Relaxed surfaces of PtBi2 (P31m)

Miller indices refer to the conventional cell with roughly a = 6.6 Å, c = 6.3 Å. A slab's termination, or an adsorbate's site, needn't be the most stable one. Unless it was free, the lattice is the bulk crystal's, which may come from another functional.

A (0001) slab (18 Bi and 9 Pt atoms), relaxed in r2SCAN+rVV10 with the first 9 atoms held:
27
Lattice="6.5956 0 0 -3.2978 5.7119 0 0 0 30.6719" pbc="T T F"
Bi 0 0 13.443
Bi 3.298 1.904 14.195
Bi 0 3.808 14.195
Pt 4.847 0 15.546
Pt 0.874 1.515 15.546
Pt -2.423 4.197 15.546
Bi 2.557 0 17.229
Bi -1.278 2.214 17.229
Bi 2.019 3.498 17.229
Bi 0 0 7.235
Bi 3.298 1.904 8.018
Bi 0 3.808 8.018
Pt 4.861 0 9.352
Pt 0.867 1.502 9.352
Pt -2.431 4.21 9.352
Bi 2.573 0 11.019
Bi -1.286 2.228 11.019
Bi 2.011 3.484 11.019
Bi 0 0 19.661
Bi 3.298 1.904 20.469
Bi 0 3.808 20.469
Pt 4.859 0 21.786
Pt 0.868 1.504 21.786
Pt -2.429 4.208 21.786
Bi 2.58 0 23.457
Bi -1.29 2.234 23.457
Bi 2.008 3.478 23.457
